Relaxed structures from a DFT study of Hf(NEt2)4 adsorbed on Si(100)-(2×1), with one OH and one H on each dimer, and every OH on the same side of the row

They can include metastable forms and reference structures, such as a clean host or a free molecule. Learned potentials proposed many of the starting structures, and made any amorphous part.

A slab (C16H88HfN4O8Si112), relaxed in r2SCAN+rVV10 with the first 64 atoms held:
229
Lattice="15.3747 0 0 0 15.3747 0 0 0 35" pbc="T T F"
H 1.139 0 5.006
H 2.704 0 5.006
H 4.983 0 5.006
H 6.548 0 5.006
H 8.827 0 5.006
H 10.392 0 5.006
H 12.671 0 5.006
H 14.235 0 5.006
H 1.137 3.844 5
H 2.707 3.844 5
H 4.98 3.844 5
H 6.551 3.844 5
H 8.824 3.844 5
H 10.395 3.844 5
H 12.668 3.844 5
H 14.238 3.844 5
H 1.139 7.687 5.006
H 2.704 7.687 5.006
H 4.983 7.687 5.006
H 6.548 7.687 5.006
H 8.827 7.687 5.006
H 10.392 7.687 5.006
H 12.671 7.687 5.006
H 14.235 7.687 5.006
H 1.137 11.531 5
H 2.707 11.531 5
H 4.98 11.531 5
H 6.551 11.531 5
H 8.824 11.531 5
H 10.395 11.531 5
H 12.668 11.531 5
H 14.238 11.531 5
Si 0 0 5.928
Si 3.844 0 5.928
Si 7.687 0 5.928
Si 11.531 0 5.928
Si 0 3.844 5.928
Si 3.844 3.844 5.928
Si 7.687 3.844 5.928
Si 11.531 3.844 5.928
Si 0 7.687 5.928
Si 3.844 7.687 5.928
Si 7.687 7.687 5.928
Si 11.531 7.687 5.928
Si 0 11.531 5.928
Si 3.844 11.531 5.928
Si 7.687 11.531 5.928
Si 11.531 11.531 5.928
Si 0 1.922 7.287
Si 3.844 1.922 7.287
Si 7.687 1.922 7.287
Si 11.531 1.922 7.287
Si 0 5.766 7.287
Si 3.844 5.766 7.287
Si 7.687 5.766 7.287
Si 11.531 5.766 7.287
Si 0 9.609 7.287
Si 3.844 9.609 7.287
Si 7.687 9.609 7.287
Si 11.531 9.609 7.287
Si 0 13.453 7.287
Si 3.844 13.453 7.287
Si 7.687 13.453 7.287
Si 11.531 13.453 7.287
Si 1.925 1.953 8.65
Si 9.608 1.956 8.643
Si 13.452 1.961 8.635
Si 9.604 5.728 8.648
Si 13.455 5.733 8.642
Si 1.923 9.642 8.639
Si 5.765 9.64 8.642
Si 9.61 9.639 8.638
Si 13.449 9.637 8.632
Si 1.924 13.436 8.649
Si 9.603 13.429 8.643
Si 13.457 13.421 8.631
Si 5.764 1.954 8.656
Si 1.924 5.725 8.652
Si 5.765 5.72 8.656
Si 5.768 13.441 8.654
Si 1.939 0.012 9.946
Si 9.59 0.009 9.925
Si 13.467 0.003 9.894
Si 1.917 7.688 9.916
Si 5.76 7.684 9.92
Si 9.606 7.687 9.918
Si 13.441 7.689 9.912
Si 5.769 0.016 9.959
Si 1.934 3.832 10.103
Si 5.763 3.83 10.117
Si 9.594 3.837 10.093
Si 13.463 3.844 10.08
Si 1.923 11.534 10.066
Si 5.769 11.536 10.066
Si 9.611 11.529 10.065
Si 13.445 11.526 10.053
Si 15.371 0.015 11.237
Si 3.836 7.671 11.24
Si 7.685 7.677 11.236
Si 11.524 7.668 11.242
Si 15.361 7.685 11.223
Si 11.542 15.334 11.187
Si 3.852 0.001 11.297
Si 7.691 0.034 11.292
Si 15.361 11.528 11.437
Si 0.006 3.827 11.493
Si 3.844 3.8 11.536
Si 7.685 3.802 11.531
Si 11.534 3.842 11.46
Si 3.848 11.536 11.457
Si 7.694 11.533 11.456
Si 11.533 11.518 11.457
Si 11.546 1.788 12.631
Si 3.824 5.856 12.74
Si 7.69 5.857 12.722
Si 11.527 5.851 12.736
Si 15.358 5.868 12.705
Si 3.837 9.52 12.696
Si 7.683 9.516 12.706
Si 11.521 9.504 12.712
Si 15.351 9.522 12.694
Si 3.852 13.522 12.746
Si 7.701 13.545 12.706
Si 11.537 13.534 12.695
Si 15.352 13.541 12.67
Si 0.012 1.812 12.771
Si 3.867 1.785 12.844
Si 7.678 1.809 12.874
Si 9.7 1.189 13.948
Si 13.417 1.191 13.913
Si 1.887 6.539 13.903
Si 5.764 6.51 13.901
Si 9.604 6.487 13.94
Si 13.451 6.483 13.936
Si 1.901 8.946 13.906
Si 5.753 8.926 13.927
Si 9.594 8.908 13.938
Si 13.439 8.905 13.936
Si 1.881 14.096 13.904
Si 9.628 14.138 13.916
Si 13.453 14.147 13.912
Si 1.906 1.143 14.026
Si 5.797 14.097 13.954
Si 5.76 1.157 14.179
H 5.788 6.025 15.313
H 9.603 5.985 15.349
H 13.467 5.967 15.34
H 1.799 6.111 15.324
H 5.872 13.407 15.272
H 1.75 13.508 15.268
H 9.66 13.565 15.295
H 13.458 13.625 15.313
O 13.178 1.829 15.444
O 1.811 9.58 15.448
O 9.931 1.812 15.473
O 5.664 9.548 15.472
O 9.492 9.554 15.473
O 13.35 9.554 15.469
O 1.766 1.658 15.595
H 3.52 4.557 15.598
O 5.686 1.65 15.718
H 10.861 1.896 15.721
H 8.16 3.655 15.899
H 10.327 9.648 15.942
H 14.189 9.645 15.932
H 2.652 9.674 15.905
H 6.509 9.698 15.908
H 3.683 14.79 15.857
H 13.946 1.827 16.025
H 5.766 3.909 16.072
H 2.487 1.454 16.23
H 7.893 0.462 16.32
C 3.383 4.383 16.668
H 3.201 3.316 16.796
H 3.575 13.28 16.764
H 7.718 14.155 16.785
C 3.861 14.331 16.832
C 8.181 3.741 16.987
H 2.485 4.911 16.983
H 4.931 14.391 17.022
N 5.752 4.002 17.089
H 7.116 5.614 17.101
H 4.816 5.897 17.226
H 10.01 14.93 17.215
C 7.865 15.169 17.186
H 9.145 4.167 17.264
H 8.145 2.725 17.394
C 4.595 4.844 17.442
C 7.042 4.593 17.496
H 2.006 14.996 17.692
Hf 5.454 1.752 17.796
C 3.086 15.052 17.908
C 9.213 15.229 17.898
N 6.731 0.183 18.012
N 3.476 1.087 18.004
H 9.433 0.869 18.238
H 1.526 1.798 18.336
H 5.747 12.942 18.298
H 4.437 4.766 18.519
H 7.047 4.647 18.584
H 7.481 12.862 18.614
C 2.512 1.82 18.828
H 9.246 14.563 18.762
H 2.798 2.876 18.855
H 3.232 14.532 18.867
C 6.53 13.236 18.998
C 6.566 14.747 19.22
H 7.822 1.718 19.609
N 5.92 2.545 19.702
H 5.635 15.058 19.711
H 6.34 12.736 19.95
H 7.363 14.963 19.946
H 4.096 3.47 20.137
H 5.765 5.37 20.149
H 1.86 0.34 20.286
C 2.369 1.304 20.257
C 7.261 2.381 20.268
H 7.814 3.335 20.27
C 5.077 3.336 20.597
H 3.35 1.187 20.721
H 1.785 2.004 20.858
C 5.603 4.715 21.006
H 4.877 2.776 21.523
H 6.544 4.647 21.553
C 7.298 1.81 21.687
H 4.877 5.2 21.663
H 6.684 0.91 21.759
H 8.324 1.547 21.952
H 6.939 2.52 22.434

The free adsorbate (C16H40HfN4), relaxed in r2SCAN+rVV10:
61
C16H40HfN4
Hf 0.009 -0.137 -0.078
C 1.649 -2.915 -1.728
C 2.349 -1.582 -1.898
N 1.574 -0.493 -1.349
C 2.14 0.821 -1.643
C 3.525 1.091 -1.059
H 1.43 -3.1 -0.674
H 0.706 -2.934 -2.277
H 2.273 -3.732 -2.095
H 3.339 -1.642 -1.419
H 2.544 -1.4 -2.968
H 2.162 0.988 -2.733
H 1.46 1.596 -1.248
H 3.51 0.983 0.027
H 4.274 0.411 -1.465
H 3.841 2.109 -1.295
C -1.081 3.416 -2.027
C -1.162 1.902 -2.199
N -1.295 1.17 -0.95
C -2.544 1.404 -0.234
C -3.81 1.085 -1.026
H -0.923 3.906 -2.99
H -0.255 3.682 -1.364
H -1.999 3.823 -1.597
H -1.991 1.661 -2.88
H -0.259 1.55 -2.704
H -2.603 2.442 0.129
H -2.535 0.778 0.668
H -3.762 0.076 -1.437
H -3.958 1.782 -1.852
H -4.686 1.154 -0.378
C -1.657 -3.839 -0.721
C -1.755 -2.318 -0.636
N -1.131 -1.721 0.541
C -1.747 -2.181 1.772
C -1.404 -1.332 2.983
H -0.625 -4.174 -0.613
H -2.25 -4.311 0.063
H -2.039 -4.193 -1.681
H -2.822 -2.036 -0.685
H -1.294 -1.884 -1.54
H -1.469 -3.224 1.984
H -2.844 -2.187 1.643
H -1.712 -0.294 2.841
H -1.914 -1.724 3.866
H -0.333 -1.331 3.181
C 2.359 -1.088 1.968
C 1.872 0.29 2.391
N 0.758 0.772 1.593
C 0.193 2.005 2.121
C 1.068 3.238 1.902
H 1.546 -1.821 1.996
H 3.147 -1.436 2.638
H 2.76 -1.074 0.953
H 1.56 0.25 3.448
H 2.724 0.987 2.36
H -0.005 1.886 3.199
H -0.777 2.182 1.646
H 0.575 4.134 2.286
H 1.257 3.38 0.836
H 2.03 3.146 2.408
